Relaxed structures from a DFT study of Ti on Se's site in free-standing monolayer 1T-PtSe2

They can include metastable forms and reference structures, such as a clean host or a free molecule. Learned potentials proposed many of the starting structures, and made any amorphous part.

A slab (Pt25Se49Ti, charge +2), relaxed in HSE06:
75
Lattice="18.4601 0 0 -9.23 15.9869 0 0 0 19" pbc="T T F"
Se 14.579 4.372 8.105
Se 9.213 13.694 8.148
Se 1.861 1.055 8.244
Se 7.381 4.263 8.225
Se 11.048 4.266 8.2
Se 3.818 4.355 8.151
Se -1.842 7.47 8.249
Se 9.213 7.47 8.204
Se 12.905 7.486 8.197
Se -3.682 10.67 8.25
Se 11.074 10.661 8.221
Se 5.543 1.061 8.257
Se 9.226 1.053 8.252
Se 12.918 1.059 8.253
Se 16.622 1.108 8.293
Se -0.035 4.237 8.29
Se 1.835 7.456 8.272
Se 5.524 7.484 8.26
Se 0.003 10.661 8.264
Se 3.685 10.662 8.282
Se 7.356 10.658 8.26
Se -5.53 13.853 8.256
Se -1.842 13.854 8.267
Se 1.846 13.852 8.265
Se 5.537 13.868 8.274
Pt 1.887 3.186 9.529
Pt 5.55 3.205 9.55
Pt 9.23 3.192 9.539
Pt 12.897 3.213 9.529
Pt 7.388 6.397 9.528
Pt 11.071 6.399 9.502
Pt 14.742 6.411 9.526
Pt -5.533 9.598 9.537
Pt 9.231 9.588 9.527
Pt 11.076 12.775 9.548
Pt -9.197 15.951 9.531
Pt 14.766 0.011 9.578
Pt 16.516 3.255 9.594
Pt -0.011 6.393 9.575
Pt 3.704 6.402 9.563
Pt -1.843 9.596 9.563
Pt 1.845 9.589 9.576
Pt 5.535 9.594 9.58
Pt -3.685 12.788 9.57
Pt 0.005 12.787 9.572
Pt 3.694 12.792 9.577
Pt 7.385 12.774 9.563
Pt -5.52 15.976 9.568
Pt -1.841 15.983 9.571
Pt 1.845 15.984 9.566
Ti -0.029 2.143 10.5
Se 9.244 5.331 10.828
Se 12.908 5.339 10.833
Se 11.082 8.516 10.826
Se 3.706 2.137 10.855
Se 7.397 2.134 10.866
Se 11.074 2.135 10.861
Se 14.723 2.152 10.893
Se 1.85 5.293 10.87
Se 5.558 5.332 10.854
Se -1.888 5.36 10.889
Se -3.696 8.529 10.858
Se -0.002 8.513 10.873
Se 3.689 8.523 10.895
Se 7.404 8.516 10.852
Se -5.532 11.713 10.865
Se -1.84 11.719 10.875
Se 1.853 11.72 10.88
Se 5.54 11.728 10.895
Se 9.239 11.705 10.853
Se -7.379 14.903 10.856
Se -3.685 14.918 10.877
Se 0.008 14.92 10.876
Se 3.703 14.929 10.874
Se 7.418 14.934 10.874

A slab (Pt25Se49Ti, charge -1, net moment 1 μB), relaxed in r2SCAN+rVV10:
75
Lattice="18.4222 0 0 -9.2111 15.9541 0 0 0 19" pbc="T T F"
Se 3.891 4.379 8.082
Se 14.522 4.379 8.082
Se 9.206 13.583 8.08
Se 5.526 1.069 8.244
Se 12.886 1.069 8.244
Se 9.206 7.448 8.245
Se -1.851 7.451 8.244
Se 1.841 7.451 8.244
Se -0.005 10.64 8.242
Se -5.531 13.825 8.244
Se -1.847 13.83 8.242
Se 1.837 13.83 8.242
Se 5.521 13.825 8.244
Se 1.821 1.076 8.261
Se 9.206 1.074 8.26
Se 16.591 1.076 8.261
Se -0.005 4.239 8.261
Se 7.394 4.257 8.251
Se 11.018 4.257 8.251
Se 5.536 7.475 8.251
Se 12.876 7.475 8.251
Se -3.696 10.635 8.26
Se 3.686 10.635 8.261
Se 7.348 10.613 8.251
Se 11.064 10.613 8.251
Pt 1.884 3.221 9.535
Pt 16.528 3.221 9.534
Pt 9.207 15.902 9.532
Pt 3.681 0.002 9.564
Pt 7.363 0.003 9.572
Pt 11.05 0.003 9.572
Pt 14.732 0.002 9.564
Pt 5.54 3.203 9.555
Pt 9.206 3.193 9.594
Pt 12.873 3.203 9.555
Pt -0.005 6.386 9.564
Pt 3.696 6.396 9.554
Pt 7.368 6.387 9.569
Pt 11.044 6.387 9.569
Pt 14.716 6.396 9.554
Pt -5.53 9.576 9.594
Pt -1.846 9.575 9.572
Pt 1.836 9.575 9.572
Pt 5.521 9.576 9.594
Pt 9.206 9.571 9.569
Pt 7.362 12.746 9.555
Pt 11.05 12.747 9.555
Pt -3.689 12.768 9.572
Pt -0.005 12.766 9.569
Pt 3.679 12.768 9.572
Ti -0.005 2.128 10.581
Se 3.681 2.148 10.869
Se 7.354 2.115 10.92
Se 11.059 2.115 10.919
Se 14.732 2.148 10.869
Se -1.863 5.315 10.869
Se 1.853 5.315 10.87
Se 5.524 5.322 10.878
Se 9.206 5.324 10.903
Se 12.889 5.322 10.878
Se -3.671 8.511 10.919
Se -0.005 8.51 10.891
Se 3.661 8.511 10.919
Se 7.366 8.511 10.903
Se 11.047 8.511 10.903
Se -5.523 11.719 10.919
Se -1.844 11.705 10.895
Se 1.834 11.705 10.896
Se 5.513 11.719 10.92
Se 9.206 11.701 10.879
Se -7.388 14.884 10.869
Se -3.691 14.895 10.891
Se -0.005 14.89 10.896
Se 3.681 14.895 10.891
Se 7.379 14.884 10.869

A slab (Pt25Se49Ti, charge -1, net moment 1 μB), relaxed in r2SCAN+rVV10:
75
Lattice="18.4222 0 0 -9.2111 15.9541 0 0 0 19" pbc="T T F"
Se 3.898 4.399 7.879
Se 14.525 4.399 7.88
Se 1.894 1.026 7.993
Se 16.528 1.026 7.994
Se 5.516 1.067 8.001
Se 9.211 1.099 7.992
Se 12.906 1.067 8.001
Se 0 4.186 8.02
Se 7.403 4.304 8.049
Se 11.02 4.304 8.049
Se -1.856 13.793 8.044
Se 1.856 13.793 8.044
Se -1.852 7.428 8.07
Se 1.852 7.428 8.07
Se 5.55 7.499 8.127
Se 12.872 7.499 8.127
Se -3.702 10.621 8.149
Se 0 10.602 8.074
Se 3.702 10.621 8.149
Se 9.211 7.536 8.175
Se -5.565 13.762 8.21
Se 5.565 13.762 8.21
Se 7.402 10.708 8.292
Se 11.02 10.708 8.292
Se 9.211 13.991 8.627
Pt 7.383 0.005 9.32
Pt 11.04 0.005 9.32
Pt 1.866 3.137 9.281
Pt 16.557 3.137 9.282
Pt 5.546 3.205 9.328
Pt 12.876 3.205 9.328
Pt 9.211 3.205 9.367
Pt 0 6.322 9.356
Pt 3.692 6.369 9.388
Pt 7.373 6.398 9.437
Pt 11.05 6.398 9.437
Pt 14.73 6.369 9.389
Pt -1.833 9.54 9.418
Pt 1.833 9.54 9.418
Pt 0 12.747 9.373
Pt -5.48 15.951 9.408
Pt 5.48 15.951 9.408
Pt -5.519 9.574 9.513
Pt 5.519 9.574 9.513
Pt -3.658 12.748 9.46
Pt 3.658 12.748 9.46
Ti 0 1.456 9.642
Pt 9.211 9.598 9.598
Pt -7.319 12.777 9.704
Pt 7.319 12.777 9.704
Se 3.696 2.168 10.638
Se 14.727 2.168 10.638
Se -1.844 5.213 10.633
Se 1.844 5.212 10.633
Se 7.366 2.105 10.674
Se 11.056 2.105 10.674
Se 5.525 5.289 10.697
Se 9.211 5.297 10.739
Se 12.897 5.289 10.697
Se 0 8.438 10.71
Se -1.798 11.681 10.739
Se 1.798 11.681 10.739
Se -3.604 14.923 10.712
Se 0 14.9 10.655
Se 3.604 14.923 10.712
Se -3.646 8.47 10.775
Se 3.646 8.47 10.775
Se 7.343 8.482 10.845
Se 11.079 8.482 10.846
Pt 9.211 15.35 10.843
Se -5.42 11.669 10.889
Se 5.421 11.669 10.889
Se 9.211 11.692 11.023
Se -6.901 14.85 11.12
Se 6.901 14.85 11.121

A slab (Pt25Se49Ti, charge -2), relaxed in r2SCAN+rVV10:
75
Lattice="18.4222 0 0 -9.2111 15.9541 0 0 0 19" pbc="T T F"
Se 3.909 4.401 7.895
Se 14.512 4.401 7.895
Se 1.872 1.011 8.042
Se 16.549 1.011 8.043
Se 5.516 1.069 8.028
Se 9.211 1.101 8.019
Se 12.905 1.069 8.028
Se -0.001 4.177 8.061
Se 7.402 4.297 8.075
Se 11.019 4.297 8.075
Se -1.852 7.426 8.094
Se 1.852 7.426 8.094
Se 5.548 7.492 8.145
Se 12.873 7.492 8.144
Se 0 10.604 8.09
Se -1.855 13.798 8.061
Se 1.854 13.798 8.062
Se 9.211 7.523 8.184
Se -3.705 10.619 8.166
Se 3.704 10.619 8.166
Se -5.559 13.772 8.208
Se 5.558 13.772 8.208
Se 7.388 10.694 8.277
Se 11.033 10.694 8.277
Se 9.21 13.691 8.293
Pt 7.38 0.004 9.345
Pt 11.041 0.004 9.345
Pt 1.862 3.132 9.322
Pt 16.559 3.132 9.322
Pt 5.542 3.202 9.356
Pt 9.211 3.202 9.396
Pt 12.879 3.202 9.356
Pt 0 6.321 9.383
Pt 3.691 6.369 9.411
Pt 14.73 6.369 9.411
Pt -1.835 9.541 9.436
Pt 1.834 9.541 9.436
Pt 0 12.747 9.392
Pt -5.49 15.948 9.429
Pt 5.489 15.948 9.429
Pt 7.372 6.397 9.455
Pt 11.049 6.397 9.455
Pt -5.521 9.572 9.525
Pt 5.52 9.572 9.526
Pt -3.664 12.75 9.47
Pt 3.663 12.75 9.47
Pt 9.211 9.603 9.583
Ti 0 1.414 9.704
Pt -7.333 12.775 9.657
Pt 7.332 12.775 9.657
Se 7.362 2.101 10.704
Se 11.059 2.101 10.704
Se 3.691 2.162 10.666
Se 14.73 2.162 10.666
Se -1.843 5.213 10.661
Se 1.842 5.213 10.661
Se 5.523 5.291 10.72
Se 12.898 5.291 10.72
Se -0.001 8.444 10.732
Se -3.613 14.919 10.729
Se -0.001 14.895 10.678
Se 3.612 14.919 10.73
Se 9.211 5.299 10.761
Se -3.635 8.467 10.804
Se 3.634 8.467 10.804
Se 7.347 8.491 10.848
Se 11.074 8.491 10.848
Se -1.802 11.682 10.754
Se 1.801 11.682 10.754
Se -5.432 11.681 10.898
Se 5.431 11.681 10.898
Se 9.211 11.718 10.966
Pt 9.211 15.466 11.004
Se -6.937 14.825 11.105
Se 6.936 14.825 11.105

A slab (Pt25Se49Ti, charge -2, net moment 2 μB), relaxed in r2SCAN+rVV10:
75
Lattice="18.4222 0 0 -9.2111 15.9541 0 0 0 19" pbc="T T F"
Se 3.891 4.383 8.076
Se 14.524 4.379 8.074
Se 9.204 13.583 8.079
Se 1.793 1.09 8.235
Se 5.532 1.071 8.239
Se 12.88 1.073 8.229
Se 11.012 4.262 8.25
Se 9.206 7.448 8.249
Se -1.855 7.453 8.231
Se 5.534 7.479 8.246
Se 12.869 7.478 8.25
Se -0.001 10.639 8.245
Se 7.345 10.615 8.248
Se -5.529 13.823 8.245
Se 1.839 13.826 8.246
Se 9.195 1.076 8.264
Se 16.602 1.078 8.254
Se -0.003 4.23 8.253
Se 7.399 4.254 8.252
Se 1.836 7.453 8.251
Se -3.703 10.644 8.264
Se 3.682 10.639 8.269
Se 11.068 10.61 8.255
Se -1.852 13.833 8.256
Se 5.517 13.83 8.256
Pt 1.885 3.218 9.527
Pt 12.875 3.202 9.548
Pt 16.532 3.218 9.532
Pt 14.718 6.395 9.548
Pt 9.209 15.903 9.529
Pt 3.687 0 9.56
Pt 7.354 0.005 9.58
Pt 14.722 0.006 9.566
Pt 5.54 3.203 9.552
Pt 9.207 3.192 9.598
Pt -0.012 6.392 9.564
Pt 3.698 6.396 9.552
Pt 7.368 6.386 9.571
Pt 11.041 6.389 9.571
Pt -5.529 9.576 9.599
Pt -1.838 9.568 9.573
Pt 1.835 9.576 9.582
Pt 5.525 9.573 9.597
Pt 9.207 9.571 9.573
Pt 7.364 12.745 9.555
Pt 11.051 12.746 9.555
Pt -3.695 12.771 9.582
Pt 0 12.764 9.575
Pt 3.678 12.769 9.584
Pt 1.852 15.952 9.573
Ti -0.001 2.127 10.57
Se 3.679 2.146 10.859
Se 7.351 2.118 10.922
Se 11.066 2.112 10.912
Se 14.732 2.147 10.864
Se -1.862 5.314 10.863
Se 1.859 5.308 10.865
Se 5.522 5.323 10.878
Se 9.213 5.32 10.912
Se 12.891 5.321 10.874
Se -3.664 8.506 10.914
Se 0.001 8.516 10.908
Se 3.67 8.505 10.923
Se 7.367 8.512 10.908
Se 11.054 8.508 10.914
Se -5.527 11.718 10.926
Se -1.838 11.699 10.899
Se 1.831 11.705 10.911
Se 5.525 11.713 10.926
Se 9.205 11.702 10.881
Se -7.391 14.885 10.864
Se -3.674 14.883 10.916
Se 0.003 14.888 10.898
Se 3.679 14.885 10.913
Se 7.39 14.88 10.87

A slab (Pt25Se49Ti), relaxed in r2SCAN+rVV10:
75
Lattice="18.4222 0 0 -9.2111 15.9541 0 0 0 19" pbc="T T F"
Se 14.635 4.32 8.007
Se 16.555 1.047 8.099
Se 0.025 4.29 8.077
Se 1.824 1.076 8.168
Se 5.525 1.069 8.231
Se 9.214 1.067 8.25
Se 12.894 1.065 8.215
Se 11.07 4.241 8.241
Se 3.702 4.252 8.201
Se -1.844 7.45 8.216
Se 1.821 7.431 8.219
Se 5.528 7.446 8.238
Se 9.215 7.446 8.246
Se 12.919 7.44 8.242
Se -0.01 10.637 8.24
Se 3.683 10.636 8.231
Se 7.37 10.638 8.239
Se -5.531 13.83 8.231
Se -1.847 13.831 8.246
Se 1.837 13.835 8.24
Se 5.527 13.848 8.217
Se 9.22 13.824 8.204
Se 7.378 4.247 8.253
Se -3.684 10.636 8.25
Se 11.064 10.638 8.252
Pt 3.658 0.018 9.525
Pt 14.743 0.021 9.526
Pt 18.389 0.047 9.456
Pt 1.797 3.2 9.452
Pt 12.941 3.194 9.529
Ti 16.457 3.307 9.474
Pt -3.663 6.346 9.534
Pt -0.017 6.364 9.527
Pt 3.669 6.364 9.54
Pt 1.836 9.56 9.549
Pt 3.691 12.773 9.548
Pt 7.377 12.789 9.541
Pt 7.363 0.006 9.565
Pt 11.062 0.007 9.563
Pt 5.508 3.19 9.56
Pt 9.231 3.189 9.577
Pt 7.368 6.38 9.568
Pt 11.066 6.377 9.557
Pt -5.515 9.561 9.576
Pt -1.843 9.564 9.565
Pt 5.524 9.576 9.562
Pt 9.213 9.579 9.568
Pt -7.378 12.786 9.559
Pt -3.692 12.77 9.565
Pt -0.001 12.765 9.565
Se 3.605 2.144 10.84
Pt -0.238 2.274 10.759
Se 1.803 5.274 10.836
Se -7.421 14.956 10.841
Se 7.386 14.951 10.836
Se 7.364 2.133 10.891
Se 11.112 2.142 10.876
Se 5.509 5.319 10.878
Se 9.223 5.324 10.888
Se 12.921 5.304 10.867
Se -3.67 8.458 10.88
Se 0.001 8.481 10.873
Se 3.675 8.494 10.87
Se 7.367 8.513 10.887
Se 11.055 8.5 10.888
Se -5.535 11.706 10.889
Se -1.846 11.697 10.89
Se 1.849 11.694 10.875
Se 5.535 11.717 10.87
Se 9.204 11.719 10.878
Se -3.712 14.909 10.875
Se 0.003 14.897 10.889
Se 3.706 14.9 10.873
Se 14.759 2.091 10.963
Se -1.805 5.341 10.993

A slab (Pt25Se49Ti), relaxed in HSE06:
75
Lattice="18.4601 0 0 -9.23 15.9869 0 0 0 19" pbc="T T F"
Se 14.664 4.327 8.034
Se 16.593 1.036 8.121
Se 0.027 4.298 8.111
Se 1.827 1.078 8.203
Se 12.918 1.065 8.242
Se 3.706 4.258 8.23
Se 1.827 7.447 8.245
Se -1.849 7.466 8.244
Se 5.539 13.874 8.243
Se 9.241 13.851 8.23
Se 5.537 1.069 8.259
Se 9.232 1.067 8.277
Se 11.094 4.249 8.265
Se 7.392 4.254 8.278
Se 5.539 7.46 8.263
Se 9.234 7.46 8.269
Se 12.946 7.453 8.267
Se -3.691 10.657 8.278
Se -0.01 10.659 8.269
Se 3.69 10.657 8.258
Se 7.386 10.658 8.262
Se 11.088 10.658 8.277
Se -5.541 13.857 8.259
Se -1.85 13.858 8.274
Se 1.84 13.862 8.267
Pt 3.666 0.016 9.533
Pt 14.774 0.018 9.531
Pt 18.43 0.041 9.468
Pt 1.802 3.205 9.467
Pt 12.963 3.199 9.534
Ti 16.491 3.29 9.467
Pt -3.672 6.362 9.538
Pt -0.014 6.38 9.532
Pt 3.678 6.377 9.545
Pt 7.392 12.812 9.544
Pt 7.378 0.005 9.572
Pt 11.085 0.005 9.569
Pt 5.521 3.196 9.565
Pt 9.249 3.195 9.58
Pt 7.383 6.392 9.57
Pt 11.088 6.389 9.559
Pt -5.527 9.58 9.58
Pt -1.846 9.584 9.571
Pt 1.841 9.58 9.554
Pt 5.536 9.594 9.565
Pt 9.232 9.596 9.57
Pt -7.392 12.809 9.564
Pt -3.699 12.794 9.572
Pt -0.001 12.79 9.571
Pt 3.699 12.798 9.553
Se 3.618 2.146 10.827
Pt -0.237 2.275 10.779
Se 1.808 5.289 10.822
Se 12.944 5.315 10.849
Se -7.434 14.981 10.826
Se 7.399 14.975 10.821
Se 7.38 2.138 10.873
Se 11.133 2.144 10.861
Se 14.786 2.093 10.949
Se 5.522 5.329 10.86
Se 9.242 5.335 10.869
Se -3.677 8.475 10.864
Se 0.001 8.5 10.858
Se 3.684 8.511 10.852
Se 7.382 8.528 10.867
Se 11.077 8.516 10.869
Se -5.546 11.727 10.872
Se -1.849 11.721 10.875
Se 1.854 11.718 10.858
Se 5.548 11.739 10.851
Se 9.223 11.74 10.86
Se -3.718 14.937 10.86
Se 0.002 14.926 10.874
Se 3.714 14.931 10.856
Se -1.806 5.343 10.966

A slab (Pt25Se49Ti, charge +1, net moment 1 μB), relaxed in HSE06:
75
Lattice="18.4601 0 0 -9.23 15.9869 0 0 0 19" pbc="T T F"
Se 3.829 4.329 7.944
Se 9.242 13.707 7.947
Se 16.588 0.962 7.964
Se 0.082 4.337 7.965
Se 1.85 7.457 8.003
Se 5.585 7.461 8.023
Se 3.71 10.648 7.998
Se 7.407 10.619 8.024
Se 5.544 13.855 8.003
Se 1.814 1.087 8.057
Se 5.53 1.064 8.074
Se 9.228 1.069 8.131
Se 7.419 4.256 8.088
Se 9.297 7.423 8.119
Se 11.1 10.633 8.089
Se -3.696 10.657 8.131
Se -0.023 10.664 8.059
Se -5.54 13.864 8.074
Se -1.862 13.864 8.089
Se 1.829 13.872 8.059
Se 12.894 1.106 8.182
Se 11.141 4.249 8.231
Se 12.968 7.41 8.231
Se -1.894 7.463 8.183
Se 14.884 4.195 8.537
Pt 1.854 3.212 9.327
Pt 3.718 6.395 9.302
Pt 1.862 9.6 9.314
Pt 5.55 9.586 9.328
Pt 3.693 12.772 9.314
Pt 7.397 12.769 9.304
Pt 9.221 15.976 9.323
Pt 3.667 0.015 9.369
Pt 7.363 0.003 9.4
Ti -0.759 2.57 9.422
Pt 5.532 3.213 9.351
Pt 9.221 3.189 9.449
Pt 0.032 6.44 9.387
Pt 7.402 6.392 9.378
Pt -5.535 9.604 9.449
Pt -1.842 9.619 9.431
Pt 9.242 9.579 9.378
Pt -3.705 12.806 9.4
Pt -0.007 12.793 9.37
Pt 11.061 12.788 9.353
Pt 5.514 15.938 9.387
Pt 1.824 15.97 9.431
Pt 11.094 6.384 9.511
Pt 12.898 3.149 9.624
Pt -3.661 6.438 9.625
Se 3.629 2.162 10.648
Se 1.889 5.319 10.64
Se 3.698 8.519 10.615
Se 1.864 11.714 10.633
Se 5.547 11.723 10.615
Se 7.414 14.893 10.639
Se -7.444 14.963 10.646
Se 7.333 2.135 10.704
Pt 16.051 3.522 10.748
Se 5.532 5.344 10.651
Se 7.38 8.529 10.664
Se 0.062 8.558 10.667
Se 9.214 11.722 10.653
Se -5.566 11.766 10.705
Se -1.842 11.758 10.704
Se -3.731 14.943 10.688
Se -0.028 14.901 10.704
Se 3.696 14.852 10.667
Se 10.992 2.081 10.8
Se 9.199 5.328 10.752
Se -3.689 8.623 10.799
Se 11.062 8.554 10.752
Se 12.904 5.339 10.913
Se 14.469 1.764 11.056
Se -1.675 5.77 11.056

A slab (Pt25Se49Ti, charge -1, net moment 1 μB), relaxed in HSE06:
75
Lattice="18.4601 0 0 -9.23 15.9869 0 0 0 19" pbc="T T F"
Se 3.92 4.395 8.102
Se 14.54 4.395 8.102
Se 9.23 13.592 8.102
Se 1.825 1.078 8.296
Se 5.541 1.071 8.265
Se 9.23 1.075 8.277
Se 12.919 1.071 8.265
Se 16.634 1.078 8.296
Se 0 4.239 8.297
Se 7.414 4.263 8.273
Se 11.046 4.263 8.273
Se -1.852 7.461 8.265
Se 1.852 7.461 8.265
Se 5.553 7.487 8.273
Se 9.23 7.461 8.264
Se 12.907 7.487 8.273
Se 7.369 10.632 8.273
Se 11.091 10.632 8.273
Se -3.7 10.653 8.277
Se 0 10.657 8.254
Se 3.7 10.653 8.277
Se -5.541 13.85 8.265
Se -1.847 13.856 8.253
Se 1.847 13.856 8.254
Se 5.541 13.85 8.265
Pt 1.905 3.231 9.534
Pt 16.555 3.231 9.535
Pt 9.23 15.919 9.534
Pt 3.692 0 9.564
Pt 7.383 -0.001 9.566
Pt 11.077 -0.001 9.566
Pt 14.768 0 9.565
Pt 5.563 3.208 9.556
Pt 9.23 3.196 9.593
Pt 12.897 3.208 9.556
Pt 0 6.395 9.565
Pt 3.714 6.411 9.556
Pt 7.39 6.398 9.569
Pt 11.07 6.398 9.569
Pt 14.746 6.411 9.556
Pt -5.537 9.593 9.593
Pt -1.845 9.592 9.567
Pt 1.845 9.592 9.566
Pt 5.536 9.593 9.593
Pt 9.23 9.585 9.569
Pt -3.691 12.791 9.566
Pt 0 12.79 9.557
Pt 3.691 12.791 9.566
Pt 7.381 12.763 9.556
Pt 11.079 12.763 9.556
Ti 0 2.131 10.577
Se 3.705 2.149 10.848
Se 14.755 2.149 10.848
Se -1.868 5.331 10.848
Se 1.868 5.331 10.848
Se -7.393 14.901 10.848
Se 7.393 14.901 10.848
Se 7.38 2.111 10.898
Se 11.08 2.111 10.898
Se 5.543 5.332 10.857
Se 9.23 5.331 10.881
Se 12.917 5.332 10.857
Se -3.672 8.533 10.898
Se 0 8.528 10.864
Se 3.672 8.533 10.898
Se 7.386 8.525 10.881
Se 11.074 8.525 10.881
Se -5.522 11.738 10.898
Se -1.84 11.727 10.865
Se 1.84 11.727 10.865
Se 5.522 11.738 10.898
Se 9.23 11.718 10.857
Se -3.691 14.921 10.863
Se 0 14.914 10.865
Se 3.691 14.921 10.864

A slab (Pt25Se49Ti, charge -2), relaxed in HSE06:
75
Lattice="18.4601 0 0 -9.23 15.9869 0 0 0 19" pbc="T T F"
Se 3.941 4.407 8.092
Se 14.519 4.407 8.092
Se 9.23 13.567 8.092
Se 1.796 1.095 8.287
Se 5.543 1.069 8.269
Se 9.23 1.075 8.291
Se 12.917 1.069 8.269
Se 16.663 1.094 8.287
Se 0 4.207 8.287
Se 7.424 4.266 8.277
Se 11.036 4.266 8.277
Se -1.852 7.464 8.269
Se 1.852 7.464 8.27
Se 5.56 7.494 8.277
Se 9.23 7.461 8.269
Se 12.9 7.494 8.277
Se 7.366 10.622 8.277
Se 11.094 10.622 8.277
Se -3.7 10.653 8.291
Se 0 10.655 8.276
Se 3.7 10.653 8.291
Se -5.539 13.849 8.269
Se 5.538 13.849 8.269
Se -1.849 13.857 8.276
Se 1.848 13.857 8.276
Pt 1.933 3.248 9.527
Pt 16.528 3.247 9.527
Pt 9.23 15.886 9.527
Pt 7.378 0 9.582
Pt 11.082 0 9.582
Pt 5.57 3.208 9.555
Pt 9.23 3.195 9.605
Pt 12.891 3.208 9.555
Pt 0 6.411 9.574
Pt 3.717 6.417 9.555
Pt 7.39 6.398 9.574
Pt 11.07 6.398 9.574
Pt 14.743 6.417 9.555
Pt -5.536 9.593 9.605
Pt -1.843 9.588 9.582
Pt 1.843 9.588 9.582
Pt 5.536 9.593 9.605
Pt 9.23 9.585 9.574
Pt -3.695 12.795 9.582
Pt 0 12.79 9.576
Pt 3.695 12.794 9.582
Pt 7.377 12.757 9.555
Pt 11.083 12.757 9.555
Pt -5.524 15.979 9.574
Pt 5.524 15.979 9.574
Ti 0.001 2.131 10.36
Se 3.707 2.154 10.847
Se 14.753 2.153 10.846
Se -1.872 5.331 10.846
Se 1.872 5.331 10.847
Se -7.396 14.897 10.847
Se 7.395 14.897 10.847
Se 7.376 2.113 10.908
Se 11.084 2.113 10.908
Se 5.545 5.333 10.861
Se 9.23 5.333 10.89
Se 12.915 5.333 10.861
Se -3.672 8.528 10.908
Se 3.672 8.528 10.908
Se 7.388 8.524 10.89
Se 11.072 8.524 10.89
Se 0 8.557 10.9
Se -5.527 11.74 10.908
Se -1.837 11.729 10.885
Se 1.837 11.729 10.885
Se 5.526 11.74 10.908
Se 9.23 11.716 10.861
Se -3.666 14.906 10.9
Se 0 14.911 10.885
Se 3.665 14.906 10.9

A slab (Pt25Se49Ti, charge -2), relaxed in HSE06:
75
Lattice="18.4601 0 0 -9.23 15.9869 0 0 0 19" pbc="T T F"
Se 3.93 4.417 7.919
Se 14.529 4.417 7.92
Se 9.229 1.103 8.049
Se 1.88 1.019 8.055
Se 16.578 1.019 8.055
Se 5.532 1.073 8.053
Se 12.927 1.073 8.053
Se -0.001 4.187 8.083
Se 7.421 4.308 8.108
Se 11.038 4.308 8.108
Se -1.859 7.443 8.121
Se 1.858 7.443 8.121
Se -0.001 10.626 8.115
Se -1.859 13.827 8.086
Se 1.858 13.827 8.086
Se 5.561 7.509 8.179
Se 9.229 7.535 8.217
Se 12.897 7.509 8.179
Se -3.714 10.64 8.195
Se 3.713 10.641 8.195
Se -5.571 13.798 8.229
Se 5.569 13.798 8.229
Se 7.4 10.71 8.309
Se 11.059 10.71 8.309
Se 9.229 13.671 8.285
Pt 1.871 3.143 9.309
Pt 16.588 3.143 9.309
Pt 7.394 0.003 9.351
Pt 11.064 0.003 9.351
Pt 5.559 3.21 9.361
Pt 9.229 3.208 9.407
Pt 12.9 3.21 9.362
Pt -0.001 6.333 9.384
Pt 3.702 6.385 9.417
Pt 14.757 6.385 9.418
Pt -1.839 9.562 9.441
Pt 1.837 9.562 9.441
Pt -0.001 12.774 9.394
Pt -5.502 15.982 9.426
Pt 5.501 15.982 9.426
Pt 7.388 6.41 9.468
Pt 11.071 6.41 9.468
Pt -5.531 9.593 9.538
Pt 5.53 9.593 9.538
Pt -3.673 12.778 9.474
Pt 3.671 12.777 9.474
Pt 9.229 9.62 9.592
Ti -0.001 1.396 9.682
Pt -7.348 12.794 9.657
Pt 7.347 12.794 9.657
Se 3.701 2.165 10.641
Se 14.758 2.165 10.641
Se -1.849 5.227 10.639
Se 1.847 5.227 10.639
Se 7.38 2.102 10.692
Se 11.078 2.102 10.692
Se 5.534 5.301 10.706
Se 12.925 5.301 10.706
Se -0.001 8.462 10.714
Se -1.806 11.708 10.737
Se 1.804 11.708 10.737
Se -0.001 14.924 10.661
Se -3.63 14.951 10.707
Se 3.629 14.951 10.707
Se 9.229 5.309 10.752
Se -3.642 8.491 10.792
Se 3.641 8.491 10.792
Se 7.363 8.508 10.839
Se 11.096 8.508 10.839
Se -5.439 11.708 10.886
Se 5.437 11.708 10.886
Se 9.229 11.742 10.943
Pt 9.229 15.515 11.012
Se -6.956 14.853 11.08
Se 6.955 14.853 11.081

A slab (Pt25Se49Ti, charge -1, net moment 1 μB), relaxed in HSE06:
75
Lattice="18.4601 0 0 -9.23 15.9869 0 0 0 19" pbc="T T F"
Se 3.914 4.413 7.901
Se 14.548 4.413 7.901
Se 1.899 1.034 7.997
Se 16.562 1.034 7.997
Se 5.53 1.071 8.02
Se 9.231 1.1 8.017
Se 12.931 1.071 8.02
Se 0.001 4.198 8.031
Se 7.421 4.316 8.076
Se 11.04 4.316 8.075
Se -1.858 7.447 8.092
Se 1.859 7.448 8.092
Se 0.001 10.624 8.097
Se -1.861 13.821 8.066
Se 1.862 13.821 8.066
Se 5.564 7.516 8.157
Se 12.897 7.516 8.157
Se 9.23 7.552 8.206
Se -3.711 10.643 8.175
Se 3.712 10.643 8.175
Se -5.578 13.787 8.23
Se 5.58 13.787 8.23
Se 7.418 10.728 8.323
Se 11.043 10.727 8.322
Se 9.231 14.009 8.647
Pt 7.397 0.005 9.321
Pt 11.064 0.005 9.321
Pt 1.876 3.151 9.257
Pt 5.562 3.213 9.327
Pt 12.899 3.213 9.327
Pt 16.586 3.151 9.257
Pt 3.736 -0.001 9.4
Pt 14.725 -0.001 9.4
Pt 9.231 3.21 9.371
Pt 0.001 6.336 9.35
Pt 3.703 6.386 9.39
Pt 7.389 6.411 9.445
Pt 11.072 6.411 9.445
Pt 14.758 6.386 9.39
Pt -1.837 9.561 9.42
Pt 1.838 9.561 9.421
Pt 0.001 12.774 9.373
Pt -5.53 9.595 9.521
Pt 5.531 9.595 9.522
Pt -3.667 12.775 9.461
Pt 3.668 12.775 9.461
Ti 0.001 1.445 9.61
Pt 9.231 9.617 9.608
Pt -7.332 12.802 9.709
Pt 7.334 12.802 9.709
Se 3.703 2.173 10.607
Se 14.758 2.173 10.606
Se -1.847 5.225 10.604
Se 1.848 5.225 10.604
Se 0.001 14.931 10.633
Se 7.384 2.107 10.655
Se 11.077 2.107 10.655
Se 5.536 5.298 10.677
Se 9.231 5.306 10.724
Se 12.925 5.298 10.677
Se 0.001 8.455 10.688
Se -1.801 11.708 10.719
Se 1.803 11.708 10.719
Se -3.623 14.958 10.686
Se 3.624 14.958 10.686
Se -3.652 8.494 10.759
Se 3.654 8.494 10.759
Se 7.358 8.498 10.833
Se 11.103 8.498 10.833
Pt 9.231 15.381 10.835
Se -5.431 11.696 10.872
Se 5.432 11.697 10.872
Se 9.231 11.716 11.007
Se -6.916 14.88 11.099
Se 6.918 14.881 11.099
